Relaxed point defects in MgCdZn2Te4 (I-4)

Each is one defect in a periodic cell, named by the atoms that it adds and removes. Nearby atoms may have rearranged, and its site needn't be the most stable one. Unless it was free, the lattice is the bulk crystal's, which may come from another functional.

Mg in place of one Te atom (Cd6Mg7Te23Zn12, charge -3, atomic moments summing to 0.5 μB), loosely relaxed in r2SCAN:
48
Lattice="3.1694 -9.5081 -6.2555 3.1694 9.5081 -6.2555 9.5081 -3.1694 6.2555" pbc="T T T"
Cd 6.552 -3.179 -9.406
Zn 9.489 -0.07 -9.313
Cd 6.254 3.17 -9.321
Te 4.764 -4.866 -7.82
Te 4.745 1.398 -7.778
Te 7.881 -1.353 -7.701
Mg 9.554 -3.161 -6.403
Zn 12.611 -0.026 -6.278
Mg 3.292 3.206 -6.278
Zn 6.293 -6.396 -6.221
Mg 15.806 -3.182 -6.206
Zn 6.324 6.242 -6.227
Zn 7.184 1.173 -6.071
Mg 9.35 2.992 -6.106
Te 7.783 -4.704 -4.777
Te 4.847 -7.961 -4.658
Te 4.793 -1.633 -4.688
Te 11.102 -1.529 -4.732
Te 14.13 -4.746 -4.643
Te 5.072 4.579 -4.638
Zn 7.462 2.78 -4.121
Cd 9.413 0.953 -3.866
Mg 6.554 0.317 -3.507
Cd 9.505 -6.314 -3.192
Zn 12.649 -3.013 -3.185
Zn 6.274 -3.188 -3.117
Zn 12.609 3.17 -3.111
Cd 9.508 6.25 -3.082
Cd 3.084 -0.059 -3.032
Te 11.125 -10.963 -1.553
Te 7.923 -8.012 -1.595
Te 11.099 -4.575 -1.591
Te 7.888 -1.652 -1.625
Te 7.89 4.497 -1.618
Te 4.794 -4.654 -1.549
Te 1.506 -1.765 -1.471
Te 4.754 1.662 -1.521
Te 11.133 1.679 -1.512
Mg 12.627 -6.339 -0.037
Zn 9.498 -3.124 -0.012
Mg 6.299 -0.058 0.042
Zn 9.576 3.23 -0.047
Te 10.916 -7.898 1.524
Te 8.075 -4.755 1.484
Te 11.003 -1.541 1.531
Te 8.08 1.565 1.511
Te 4.607 -1.618 1.59
Zn 9.53 0.008 3.111

Cd in place of one Te atom (Cd7Mg6Te23Zn12, charge -4), relaxed in r2SCAN:
48
Lattice="3.1694 -9.5081 -6.2555 3.1694 9.5081 -6.2555 9.5081 -3.1694 6.2555" pbc="T T T"
Cd 6.455 -3.204 -9.324
Zn 9.46 -0.127 -9.282
Cd 6.199 3.124 -9.265
Te 4.682 -4.909 -7.757
Te 7.866 -1.424 -7.67
Te 4.731 1.361 -7.684
Mg 9.504 -3.196 -6.297
Mg 3.196 3.195 -6.285
Zn 6.247 -6.431 -6.176
Mg 15.784 -3.215 -6.195
Zn 12.562 -0.1 -6.241
Zn 6.239 6.228 -6.206
Zn 7.368 1.192 -6.117
Mg 9.352 3.035 -6.12
Te 7.717 -4.736 -4.702
Te 11.159 -1.674 -4.669
Te 4.808 -1.625 -4.712
Te 4.794 -8.003 -4.605
Te 14.124 -4.789 -4.621
Te 4.889 4.631 -4.637
Cd 9.633 0.955 -4.197
Zn 7.455 3.175 -4.221
Cd 6.852 0.617 -3.547
Cd 9.489 -6.35 -3.181
Zn 6.216 -3.143 -3.084
Zn 12.685 -3.106 -3.092
Cd 3.143 -0.07 -3.051
Zn 12.555 3.123 -3.065
Cd 9.443 6.184 -3.064
Te 7.918 -8.057 -1.594
Te 7.881 -1.701 -1.577
Te 11.082 -11.015 -1.543
Te 4.731 -4.649 -1.54
Te 11.071 -4.638 -1.536
Te 1.485 -1.762 -1.496
Te 11.031 1.641 -1.52
Te 4.688 1.679 -1.459
Te 7.839 4.508 -1.5
Zn 9.457 -3.138 0.002
Mg 6.255 -0.09 0.008
Zn 9.539 3.187 0.005
Mg 12.598 -6.365 0.07
Te 8.067 -4.776 1.522
Te 8.039 1.513 1.529
Te 10.856 -7.957 1.568
Te 4.575 -1.654 1.595
Te 10.969 -1.573 1.559
Zn 9.487 -0.034 3.136

Cd in place of one Te atom (Cd7Mg6Te23Zn12, charge -3, atomic moments summing to 0.5 μB), loosely relaxed in r2SCAN:
48
Lattice="3.1694 -9.5081 -6.2555 3.1694 9.5081 -6.2555 9.5081 -3.1694 6.2555" pbc="T T T"
Cd 6.498 -3.215 -9.357
Zn 9.466 -0.098 -9.316
Cd 6.22 3.157 -9.301
Te 4.724 -4.892 -7.784
Te 4.691 1.386 -7.762
Te 7.862 -1.38 -7.691
Mg 9.503 -3.187 -6.352
Zn 6.272 -6.412 -6.19
Mg 15.781 -3.202 -6.185
Zn 12.583 -0.069 -6.246
Zn 7.162 1.226 -6.216
Mg 3.245 3.165 -6.225
Zn 6.287 6.231 -6.21
Mg 9.354 2.983 -6.121
Te 7.75 -4.728 -4.724
Te 4.759 -1.693 -4.653
Te 11.071 -1.563 -4.693
Te 4.809 -7.977 -4.629
Te 14.102 -4.769 -4.617
Te 5.036 4.564 -4.614
Zn 7.485 2.915 -4.118
Cd 9.533 1.033 -3.887
Cd 6.672 0.422 -3.65
Cd 9.48 -6.342 -3.165
Zn 6.262 -3.19 -3.065
Zn 12.599 -3.076 -3.149
Zn 12.585 3.14 -3.065
Cd 9.483 6.239 -3.069
Cd 3.118 -0.072 -2.999
Te 7.902 -8.057 -1.577
Te 7.898 -1.696 -1.58
Te 7.86 4.493 -1.583
Te 11.101 -10.98 -1.533
Te 4.762 -4.675 -1.518
Te 11.065 -4.619 -1.547
Te 1.488 -1.772 -1.456
Te 4.71 1.682 -1.47
Te 11.106 1.666 -1.45
Mg 12.597 -6.374 0.006
Zn 9.461 -3.145 0.015
Mg 6.275 -0.075 0.008
Zn 9.521 3.205 0
Te 8.055 -4.791 1.522
Te 8.037 1.533 1.534
Te 10.87 -7.93 1.553
Te 4.589 -1.635 1.59
Te 10.977 -1.585 1.574
Zn 9.511 -0.006 3.125

Zn in place of one Te atom (Cd6Mg6Te23Zn13, charge +4), relaxed in r2SCAN:
48
Lattice="3.1694 -9.5081 -6.2555 3.1694 9.5081 -6.2555 9.5081 -3.1694 6.2555" pbc="T T T"
Cd 6.127 -3.429 -9.582
Te 7.933 -1.482 -7.831
Te 4.68 1.543 -7.819
Te 4.691 -4.856 -7.701
Zn 5.923 -0.34 -6.598
Zn 9.874 -0.347 -6.546
Mg 15.786 -3.155 -6.265
Zn 6.268 -6.368 -6.227
Mg 3.138 3.191 -6.159
Mg 9.405 -3.341 -6.143
Te 4.768 -7.905 -4.723
Te 14.084 -4.722 -4.695
Te 11.199 -1.593 -4.723
Te 4.958 4.742 -4.74
Te 7.662 -4.78 -4.618
Te 4.838 -1.536 -4.638
Zn 6.267 -9.432 -3.309
Cd 9.711 -6.119 -3.288
Cd 3.15 -6.278 -3.154
Zn 6.278 -3.128 -3.118
Cd 3.059 0.075 -3.113
Cd 9.419 6.426 -3.101
Zn 12.789 -3.377 -2.912
Zn 5.961 3.576 -2.697
Cd 9.842 -0.303 -2.625
Te 7.894 -7.992 -1.596
Te 4.655 -4.525 -1.558
Te 11.068 -10.939 -1.535
Te 1.523 -1.665 -1.53
Te 7.809 -1.716 -1.487
Te 4.697 1.717 -1.498
Te 11.141 1.798 -1.466
Te 7.925 4.659 -1.471
Te 11.032 -4.553 -1.417
Mg 6.688 -5.83 -0.366
Zn 9.667 -9.417 0.007
Zn 3.139 -3.028 0.003
Mg 6.311 0.072 0.04
Mg 12.64 -6.295 0.068
Zn 9.423 -3.07 0.137
Zn 9.448 3.129 0.075
Te 4.593 -1.507 1.549
Te 10.918 -7.83 1.601
Te 10.901 -1.478 1.597
Te 8.051 1.545 1.602
Te 8.028 -4.696 1.671
Zn 9.503 -6.289 3.164
Zn 9.496 0.034 3.227

Zn in place of one Te atom (Cd6Mg6Te23Zn13, charge -4), relaxed in r2SCAN:
48
Lattice="3.1694 -9.5081 -6.2555 3.1694 9.5081 -6.2555 9.5081 -3.1694 6.2555" pbc="T T T"
Cd 6.351 -3.228 -9.455
Zn 9.554 -0.027 -9.353
Cd 6.311 3.172 -9.225
Te 7.946 -1.534 -7.873
Te 4.73 -4.9 -7.796
Te 4.667 1.352 -7.833
Zn 12.621 -0.061 -6.252
Zn 6.347 -6.438 -6.234
Mg 9.477 -3.143 -6.203
Zn 6.483 0.019 -6.247
Mg 3.297 3.18 -6.233
Mg 9.269 2.861 -5.797
Te 4.816 -1.695 -4.788
Zn 7.324 1.586 -4.832
Te 7.754 -4.741 -4.693
Te 14.159 -4.716 -4.707
Te 11.179 -1.603 -4.697
Te 4.955 4.766 -4.683
Te 4.845 -7.953 -4.629
Cd 9.266 0.561 -3.611
Cd 9.467 -6.431 -3.166
Zn 12.611 -3.148 -3.192
Cd 3.309 0.047 -3.158
Zn 6.882 3.147 -3.241
Zn 6.261 -3.149 -3.076
Zn 12.661 3.164 -3.06
Te 7.999 -1.682 -1.677
Te 11.166 -10.946 -1.557
Te 11.079 -4.679 -1.595
Te 1.641 -1.675 -1.568
Te 4.822 1.819 -1.565
Te 7.868 -8.033 -1.488
Te 11.175 1.659 -1.5
Te 4.86 -4.684 -1.446
Te 7.99 4.718 -1.411
Mg 6.4 -0.004 -0.172
Zn 9.416 -3.182 -0.052
Mg 12.593 -6.398 0
Zn 3.199 -3.194 -0.003
Mg 0.043 -0.01 0.002
Zn 9.632 3.158 -0.017
Te 11.009 -1.585 1.498
Te 4.701 -1.525 1.51
Te 8.105 1.535 1.484
Te 10.922 -7.963 1.585
Te 8.074 -4.824 1.55
Cd 6.38 -3.189 3.113
Zn 9.576 -0.016 3.072

Zn in place of one Te atom (Cd6Mg6Te23Zn13, charge +1, atomic moments summing to 0.5 μB), relaxed in r2SCAN:
48
Lattice="3.1694 -9.5081 -6.2555 3.1694 9.5081 -6.2555 9.5081 -3.1694 6.2555" pbc="T T T"
Cd 6.32 -3.234 -9.45
Zn 9.487 -0.021 -9.415
Te 7.949 -1.527 -7.875
Te 4.683 1.451 -7.875
Te 4.747 -4.897 -7.798
Zn 6.25 -0.062 -6.447
Mg 3.182 -3.164 -6.26
Zn 6.313 -6.349 -6.228
Mg 9.498 -3.164 -6.228
Zn 12.701 -0.026 -6.236
Zn 7.926 1.004 -4.988
Te 4.943 4.684 -4.78
Te 4.872 -7.955 -4.707
Te 7.788 -4.756 -4.704
Te 14.131 -4.735 -4.718
Te 4.921 -1.599 -4.718
Te 11.222 -1.605 -4.711
Zn 12.637 -3.211 -3.153
Cd 3.164 -0.007 -3.18
Cd 3.159 -6.339 -3.148
Cd 9.492 -6.349 -3.099
Zn 6.369 -3.17 -3.126
Cd 9.615 0.139 -3.13
Zn 6.045 3.531 -2.775
Te 7.949 -1.663 -1.61
Te 11.126 -10.959 -1.537
Te 7.888 -8.121 -1.533
Te 4.79 -4.653 -1.537
Te 11.097 -4.631 -1.534
Te 1.61 -1.716 -1.55
Te 4.756 1.691 -1.53
Te 11.179 1.761 -1.485
Te 7.968 4.652 -1.509
Mg 6.499 -6.264 -0.071
Zn 3.231 -3.14 -0.019
Zn 9.501 -3.143 -0.029
Mg 12.666 -0.066 0.002
Mg 0.011 -0.016 -0.015
Mg 6.397 0.001 -0.011
Zn 9.521 3.134 0.055
Te 10.961 -7.893 1.536
Te 4.646 -1.542 1.522
Te 8.078 -4.751 1.578
Te 10.935 -1.567 1.553
Te 8.054 1.564 1.576
Zn 9.55 -6.336 3.137
Cd 6.348 -3.115 3.114
Zn 9.51 0.002 3.145

Zn in place of one Te atom (Cd6Mg6Te23Zn13, charge +3, atomic moments summing to 0.5 μB), relaxed in r2SCAN:
48
Lattice="3.1694 -9.5081 -6.2555 3.1694 9.5081 -6.2555 9.5081 -3.1694 6.2555" pbc="T T T"
Cd 6.228 -3.253 -9.451
Te 4.685 1.525 -7.806
Te 4.721 -4.852 -7.735
Te 7.992 -1.412 -7.735
Zn 5.904 -0.361 -6.576
Zn 6.288 -6.357 -6.232
Mg 9.479 -3.293 -6.188
Zn 9.432 0.155 -5.899
Te 11.283 -1.675 -4.756
Te 4.83 -7.936 -4.712
Te 7.716 -4.767 -4.659
Te 14.094 -4.713 -4.692
Te 4.896 4.767 -4.735
Te 4.826 -1.596 -4.626
Zn 6.307 -9.476 -3.237
Cd 3.171 -6.313 -3.152
Cd 9.585 -6.223 -3.17
Zn 6.327 -3.166 -3.099
Cd 9.627 -0.057 -3.053
Cd 3.067 0.06 -3.125
Zn 12.699 -3.262 -3.008
Zn 5.952 3.574 -2.727
Te 11.131 -10.948 -1.551
Te 7.882 -1.659 -1.588
Te 7.885 -8.109 -1.516
Te 4.716 -4.59 -1.53
Te 11.067 -4.585 -1.458
Te 1.554 -1.703 -1.533
Te 4.713 1.703 -1.511
Te 11.072 1.774 -1.543
Te 7.944 4.643 -1.524
Mg 6.6 -6.036 -0.212
Zn 9.64 -9.517 0.021
Zn 3.173 -3.084 0.008
Zn 9.467 -3.072 0.025
Mg 6.35 0.04 0.007
Mg 12.606 0.034 0.04
Mg 12.655 6.332 -0.008
Mg 12.629 -6.337 0.056
Zn 9.461 3.137 0.075
Te 4.619 -1.522 1.535
Te 10.916 -7.882 1.595
Te 8.072 -4.69 1.61
Te 10.911 -1.5 1.567
Te 8.028 1.562 1.606
Cd 6.31 -3.088 3.13
Zn 9.501 -6.303 3.157
Zn 9.518 0.048 3.18

Zn in place of one Te atom (Cd6Mg6Te23Zn13, charge -3, atomic moments summing to 0.4 μB), relaxed in r2SCAN:
48
Lattice="3.1694 -9.5081 -6.2555 3.1694 9.5081 -6.2555 9.5081 -3.1694 6.2555" pbc="T T T"
Cd 6.322 -3.216 -9.448
Zn 9.553 -0.054 -9.374
Cd 6.306 3.16 -9.241
Te 7.948 -1.545 -7.884
Te 4.72 -4.898 -7.79
Te 4.7 1.348 -7.799
Zn 12.654 -0.075 -6.264
Mg 3.252 3.164 -6.266
Zn 6.318 -6.415 -6.22
Mg 9.467 -3.16 -6.214
Zn 6.548 0.025 -6.206
Mg 9.338 2.814 -5.834
Te 7.747 -4.756 -4.679
Te 14.131 -4.728 -4.714
Te 4.859 -1.716 -4.738
Te 11.218 -1.644 -4.716
Zn 7.362 1.534 -4.675
Te 4.906 4.762 -4.709
Te 4.847 -7.964 -4.635
Cd 9.582 0.642 -3.787
Cd 3.297 0.031 -3.165
Zn 6.648 3.176 -3.237
Cd 9.478 -6.396 -3.133
Zn 12.641 -3.16 -3.149
Zn 12.667 3.21 -3.088
Zn 6.299 -3.172 -3.022
Te 8.014 -1.604 -1.73
Te 11.17 -10.964 -1.564
Te 11.079 -4.654 -1.555
Te 1.642 -1.679 -1.571
Te 7.887 -8.073 -1.51
Te 11.174 1.715 -1.505
Te 4.782 1.81 -1.545
Te 7.937 4.698 -1.457
Te 4.853 -4.732 -1.415
Mg 6.391 -0.003 -0.156
Zn 9.405 -3.115 -0.082
Mg 12.61 -6.386 0.03
Zn 3.198 -3.204 -0.011
Mg 0.035 -0.025 0.004
Zn 9.561 3.169 -0.024
Te 8.057 -4.792 1.514
Te 10.987 -1.584 1.505
Te 4.695 -1.546 1.492
Te 8.071 1.549 1.51
Te 10.92 -7.959 1.589
Cd 6.364 -3.192 3.122
Zn 9.558 -0.008 3.081

One interstitial Mg atom (Cd16Mg17Te64Zn32, charge +2), relaxed in r2SCAN:
129
Lattice="0 -12.6775 -12.5111 -12.6775 0 -12.5111 12.6775 0 -12.5111" pbc="T T T"
Zn -3.149 -12.655 -34.391
Te -1.592 -11.228 -32.812
Mg -3.161 -9.51 -31.272
Mg 3.166 -9.514 -31.272
Zn 0.003 -6.345 -31.274
Te -4.872 -11.078 -29.724
Te 1.436 -11.066 -29.729
Te -1.433 -7.955 -29.73
Cd 3.156 -12.664 -28.172
Cd -3.151 -6.358 -28.171
Zn -6.332 -9.556 -28.135
Zn 0.002 -9.51 -28.133
Cd 3.172 -6.334 -28.135
Te -7.901 -10.976 -26.555
Te -1.553 -10.97 -26.555
Te 4.739 -10.916 -26.59
Te -4.736 -8.102 -26.587
Te 1.556 -8.051 -26.554
Te -1.559 -4.633 -26.572
Mg 6.349 -12.501 -25.035
Zn -9.506 -9.557 -25.01
Zn -3.161 -9.551 -25.009
Zn 3.165 -9.471 -25.009
Mg -6.346 -6.518 -25.031
Mg 0.017 -6.331 -25.001
Zn -3.066 -3.165 -25.026
Mg 0.021 -0.017 -25.011
Te -10.96 -11.131 -23.459
Te -4.612 -11.133 -23.468
Te 1.725 -11.114 -23.481
Te -1.718 -7.912 -23.479
Te 4.613 -7.89 -23.467
Te -4.631 -4.804 -23.467
Te 1.733 -4.776 -23.466
Te -1.718 -1.565 -23.453
Te 8.086 -11.08 -23.446
Te -8.083 -7.941 -23.446
Cd -6.337 -9.554 -21.895
Cd 0.005 -9.513 -21.87
Cd 6.339 -9.47 -21.895
Zn -9.522 -6.361 -21.88
Zn 3.169 -6.336 -21.881
Cd 0.028 -3.177 -21.897
Zn 3.171 -0.017 -21.884
Zn 3.066 -12.549 -21.756
Zn -3.057 -6.483 -21.751
Cd -6.332 -3.171 -21.682
Te -7.951 -11.238 -20.3
Te -1.599 -11.234 -20.302
Te 4.769 -11.217 -20.29
Te -11.076 -7.795 -20.303
Te -4.765 -7.81 -20.289
Te 1.609 -7.794 -20.3
Te 7.956 -7.788 -20.301
Te -7.976 -4.923 -20.266
Te -1.597 -4.874 -20.293
Te 4.74 -4.892 -20.311
Te 1.602 -1.456 -20.301
Te -4.691 -1.42 -20.264
Zn 0.007 -12.67 -18.759
Mg -3.153 -9.51 -18.756
Mg 3.162 -9.517 -18.755
Zn 0.007 -6.355 -18.758
Zn 6.343 -6.339 -18.79
Mg 3.177 -3.177 -18.786
Zn 0.007 -0.006 -18.761
Zn -6.335 -6.343 -18.721
Mg -9.508 -3.167 -18.713
Mg -3.162 -3.18 -18.714
Zn -6.334 -0.002 -18.721
Te -4.923 -11.055 -17.227
Te 1.447 -11.077 -17.205
Te 4.933 -7.972 -17.227
Te -7.798 -7.945 -17.215
Te -1.443 -7.944 -17.207
Te -11.238 -4.742 -17.207
Te -4.895 -4.736 -17.198
Te 1.441 -4.71 -17.221
Te 7.804 -4.747 -17.229
Te -7.778 -1.606 -17.199
Te -1.435 -1.604 -17.207
Te 4.881 -1.599 -17.226
Cd -3.015 -12.509 -15.801
Cd 3.027 -6.52 -15.795
Zn 6.345 -3.172 -15.74
Zn -6.335 -9.467 -15.627
Zn 0.001 -9.51 -15.632
Cd -3.165 -6.338 -15.636
Zn -12.648 -3.169 -15.619
Zn -6.337 -3.171 -15.613
Zn -0.024 -3.175 -15.619
Cd -9.507 -0.006 -15.636
Cd -3.165 -0.012 -15.624
Te 4.752 -4.683 -14.092
Te 1.563 -1.711 -14.06
Te 7.934 -1.658 -14.093
Te -1.545 -10.943 -14.009
Te 1.549 -8.083 -14.007
Te -4.773 -8.045 -14.045
Te -7.904 -4.62 -14.043
Te -1.57 -4.621 -14.045
Te -11.103 -1.723 -14.045
Te -4.769 -1.724 -14.045
Zn -3.169 -9.469 -12.503
Mg -6.337 -6.326 -12.497
Mg -0.017 -6.328 -12.5
Zn -9.5 -3.172 -12.504
Zn -3.174 -3.173 -12.505
Zn 3.072 -3.178 -12.515
Mg -6.339 -0.019 -12.499
Mg -0.016 -0.013 -12.49
Mg 6.345 -3.171 -12.423
Te -1.715 -7.895 -10.952
Te -4.608 -4.776 -10.955
Te -8.066 -1.57 -10.954
Te -1.731 -1.569 -10.955
Te 4.638 -1.54 -10.957
Te 1.723 -4.778 -10.944
Cd 0.002 -9.51 -9.39
Zn -3.168 -6.332 -9.378
Cd -6.338 -3.174 -9.396
Cd -0.025 -3.17 -9.388
Zn -3.167 -0.009 -9.371
Te -1.595 -4.897 -7.796
Te -4.736 -1.455 -7.801
Te 1.604 -1.475 -7.785
Mg -3.17 -3.174 -6.283
Zn -6.335 -0.01 -6.278
Te -1.433 -1.641 -4.717

One interstitial Zn atom (Cd16Mg16Te64Zn33, charge +2), relaxed in r2SCAN:
129
Lattice="0 -12.6775 -12.5111 -12.6775 0 -12.5111 12.6775 0 -12.5111" pbc="T T T"
Te -1.564 -11.209 -32.789
Zn -6.347 -12.67 -31.255
Mg -3.177 -9.51 -31.249
Te -4.894 -11.079 -29.71
Te 1.469 -11.074 -29.715
Te -1.405 -7.962 -29.724
Zn -6.339 -9.51 -28.134
Zn 0.011 -9.548 -28.125
Zn 6.338 -9.509 -28.133
Te 1.598 -8.091 -26.576
Te -1.551 -4.624 -26.563
Te -1.56 -10.972 -26.549
Te 4.783 -10.962 -26.549
Te -7.891 -10.947 -26.517
Te -4.788 -8.079 -26.51
Zn -3.163 -9.549 -25.003
Zn 3.17 -9.545 -25.005
Mg -0.002 -6.473 -25.025
Mg 6.359 -6.335 -24.994
Zn 0.005 -3.172 -24.879
Te -10.94 -11.095 -23.451
Te -4.617 -11.125 -23.456
Te 1.726 -11.13 -23.462
Te 8.067 -11.121 -23.472
Te -8.063 -7.903 -23.459
Te 4.611 -7.904 -23.469
Te -4.619 -4.778 -23.452
Te 1.693 -4.767 -23.489
Te -1.687 -1.572 -23.495
Te -1.738 -7.927 -23.449
Zn -9.493 -12.657 -21.879
Cd -6.338 -9.511 -21.898
Cd -0.005 -9.548 -21.899
Cd 6.341 -9.512 -21.858
Zn -3.183 -6.361 -21.88
Zn 9.509 -6.339 -21.876
Zn 9.399 -12.531 -21.724
Zn 3.287 -6.5 -21.712
Cd 0.001 -3.169 -21.693
Te -7.935 -11.228 -20.301
Te -1.617 -11.231 -20.299
Te 4.732 -11.229 -20.292
Te -11.061 -7.791 -20.303
Te -4.74 -7.793 -20.302
Te 1.563 -7.813 -20.273
Te 7.947 -7.793 -20.29
Te -7.934 -4.895 -20.305
Te -1.638 -4.92 -20.268
Te 4.743 -4.872 -20.278
Te -4.74 -1.472 -20.285
Te 1.64 -1.419 -20.265
Mg -9.499 -9.509 -18.76
Mg -3.179 -9.511 -18.758
Zn -6.337 -6.344 -18.76
Zn 6.339 -0.005 -18.76
Mg 3.179 -9.514 -18.736
Zn 6.352 -6.352 -18.739
Zn -0.009 -6.338 -18.712
Mg -3.167 -3.166 -18.712
Mg 3.168 -3.175 -18.709
Zn 0.009 -0.002 -18.711
Te -4.907 -11.066 -17.218
Te 1.409 -11.065 -17.213
Te -7.772 -7.954 -17.218
Te -1.467 -7.947 -17.206
Te 4.893 -7.943 -17.198
Te -11.211 -4.751 -17.234
Te -4.898 -4.74 -17.207
Te 1.441 -4.736 -17.193
Te 7.789 -4.709 -17.2
Te -7.786 -1.64 -17.21
Te -1.44 -1.605 -17.195
Te 4.9 -1.605 -17.204
Cd 3.292 -12.533 -15.762
Cd 9.39 -6.499 -15.757
Cd -3.186 -12.662 -15.661
Cd -9.492 -6.36 -15.658
Zn -0.009 -9.475 -15.619
Cd -3.174 -6.333 -15.618
Cd 3.169 -6.338 -15.627
Zn -6.309 -3.172 -15.617
Zn 0.001 -3.17 -15.608
Zn 6.312 -3.173 -15.612
Cd -3.165 -0.003 -15.628
Cd 3.176 -0.012 -15.617
Te -1.601 -10.928 -14.069
Te -7.889 -4.642 -14.059
Te -11.121 -1.719 -14.055
Te 7.892 -1.7 -14.06
Te -4.784 -8.057 -14.038
Te 1.561 -8.051 -14.042
Te -1.567 -4.62 -14.04
Te 4.767 -4.621 -14.037
Te -4.764 -1.723 -14.043
Te 1.567 -1.722 -14.038
Mg 0.006 -12.543 -12.525
Zn -3.173 -9.477 -12.496
Zn 3.162 -9.479 -12.498
Mg 0 -6.329 -12.495
Mg 6.317 -6.331 -12.49
Zn -9.391 -3.168 -12.513
Zn -3.162 -3.172 -12.5
Zn 3.163 -3.171 -12.501
Zn 9.399 -3.17 -12.515
Mg -6.315 -0.014 -12.495
Mg -0.002 -0.017 -12.491
Mg 6.318 -0.009 -12.487
Te -1.728 -7.893 -10.953
Te -4.604 -4.779 -10.95
Te 1.728 -4.776 -10.954
Te -1.73 -1.57 -10.951
Te 4.606 -1.565 -10.951
Te -8.054 -1.562 -10.939
Cd 0.004 -9.474 -9.39
Zn 3.17 -6.331 -9.376
Cd -6.312 -3.178 -9.385
Cd 0.001 -3.173 -9.394
Cd 6.314 -3.167 -9.387
Zn -3.17 -0.015 -9.371
Zn 3.171 -0.007 -9.366
Te -1.598 -4.893 -7.797
Te -4.742 -1.454 -7.788
Te 1.599 -1.453 -7.798
Zn 0.007 -6.341 -6.28
Mg -3.168 -3.178 -6.276
Mg 3.168 -3.173 -6.281
Zn -0.005 -0.007 -6.28
Te -1.468 -1.595 -4.723
Zn 0.001 -3.17 -3.246

Te in place of one Cd atom (Cd15Mg16Te65Zn32, charge +2), relaxed in r2SCAN:
128
Lattice="0 -12.6775 -12.5111 -12.6775 0 -12.5111 12.6775 0 -12.5111" pbc="T T T"
Te -1.701 -11.345 -32.768
Mg 3.222 -9.553 -31.218
Te -4.901 -11.088 -29.722
Te 1.446 -11.064 -29.719
Te -1.45 -7.96 -29.722
Cd -3.162 -12.674 -28.138
Zn -0.004 -9.511 -28.114
Zn 6.339 -9.522 -28.146
Cd 3.167 -6.345 -28.135
Te -7.902 -10.973 -26.567
Te -1.565 -10.96 -26.553
Te 4.77 -10.953 -26.567
Te -4.769 -8.064 -26.567
Te 1.563 -8.06 -26.558
Te -1.562 -4.63 -26.565
Zn 9.453 -9.582 -25.094
Mg -6.314 -12.673 -25.016
Mg 0.004 -12.672 -25.006
Zn -3.166 -9.503 -25.018
Zn 3.164 -9.514 -25.021
Mg -0.006 -6.348 -25.011
Mg 6.316 -6.346 -25.018
Zn 3.167 -3.188 -25.019
Te -10.863 -11.186 -23.529
Te -4.605 -11.115 -23.473
Te 1.728 -11.112 -23.472
Te 8.042 -11.108 -23.48
Te -8.031 -7.904 -23.476
Te -1.726 -7.907 -23.471
Te 4.605 -7.903 -23.477
Te -4.61 -4.776 -23.471
Te 1.73 -4.786 -23.476
Te -1.717 -1.59 -23.477
Zn -3.165 -12.67 -21.882
Zn 3.169 -12.673 -21.898
Cd -6.299 -9.509 -21.894
Cd 0.001 -9.51 -21.902
Cd 6.299 -9.511 -21.901
Zn -3.166 -6.346 -21.895
Zn 3.166 -6.349 -21.886
Cd 0.001 -3.212 -21.899
Cd 6.343 -3.172 -21.862
Zn 9.437 -6.267 -21.798
Zn 3.249 -0.077 -21.791
Te -7.916 -11.221 -20.297
Te -1.599 -11.229 -20.31
Te 4.729 -11.233 -20.308
Te -4.726 -7.786 -20.304
Te 1.603 -7.791 -20.312
Te 7.916 -7.796 -20.305
Te -10.972 -7.672 -20.258
Te -7.939 -4.882 -20.295
Te -1.602 -4.904 -20.308
Te 4.735 -4.895 -20.311
Te -4.736 -1.454 -20.3
Te 1.604 -1.479 -20.302
Zn 0 -12.67 -18.771
Mg -3.159 -9.514 -18.769
Mg 3.164 -9.506 -18.773
Zn -6.321 -6.343 -18.77
Zn 0.009 -6.349 -18.77
Mg -3.158 -3.184 -18.774
Mg 9.452 -9.466 -18.716
Zn 6.319 -6.33 -18.744
Zn 12.602 -6.291 -18.701
Mg 3.188 -3.191 -18.737
Mg 9.492 -3.15 -18.731
Zn 0.074 -0.054 -18.704
Zn 6.361 -0.012 -18.741
Te -4.881 -11.065 -17.214
Te 1.448 -11.069 -17.225
Te 4.886 -7.956 -17.217
Te -7.774 -7.931 -17.209
Te -1.439 -7.949 -17.224
Te -11.226 -4.734 -17.214
Te -4.894 -4.727 -17.228
Te 1.444 -4.74 -17.214
Te 7.78 -4.738 -17.211
Te -7.78 -1.613 -17.226
Te -1.451 -1.61 -17.216
Te 4.899 -1.606 -17.211
Zn 0.006 -9.509 -15.662
Cd -3.161 -6.338 -15.674
Cd 3.188 -6.325 -15.657
Cd 9.499 -0.014 -15.653
Zn 6.344 -9.496 -15.636
Cd 9.495 -6.331 -15.632
Zn -6.336 -3.171 -15.638
Zn 0.02 -3.169 -15.633
Zn 6.342 -3.17 -15.628
Zn 12.661 -3.171 -15.631
Cd 3.185 -0.012 -15.631
Te -1.555 -10.959 -14.065
Te 1.566 -8.056 -14.067
Te -4.771 -8.042 -14.058
Te -7.903 -4.615 -14.055
Te -1.579 -4.611 -14.062
Te 4.771 -4.617 -14.052
Te -11.094 -1.728 -14.061
Te -4.771 -1.725 -14.055
Te 1.561 -1.709 -14.052
Te 7.91 -1.72 -14.052
Zn 3.237 -9.426 -12.581
Mg 0.062 -6.277 -12.572
Mg 12.624 -0.06 -12.566
Mg 6.361 -6.322 -12.531
Zn -3.164 -3.154 -12.51
Zn 9.5 -3.19 -12.528
Zn 3.181 -3.148 -12.528
Mg 6.324 -0.012 -12.531
Te -1.802 -7.827 -11.024
Te -4.616 -4.781 -10.974
Te 1.722 -4.749 -10.965
Te -8.057 -1.562 -10.97
Te -1.731 -1.558 -10.961
Te 4.616 -1.561 -10.964
Zn 3.259 -6.253 -9.472
Zn 9.426 -0.08 -9.473
Te 0.005 -9.511 -9.392
Cd 6.339 -3.17 -9.412
Cd -0.001 -3.132 -9.386
Te -1.604 -4.864 -7.788
Te -4.733 -1.446 -7.795
Te 1.605 -1.438 -7.799
Mg 3.158 -3.154 -6.258
Zn 6.324 0.001 -6.26
Te -1.437 -1.599 -4.702
Cd 3.168 -0.002 -3.16
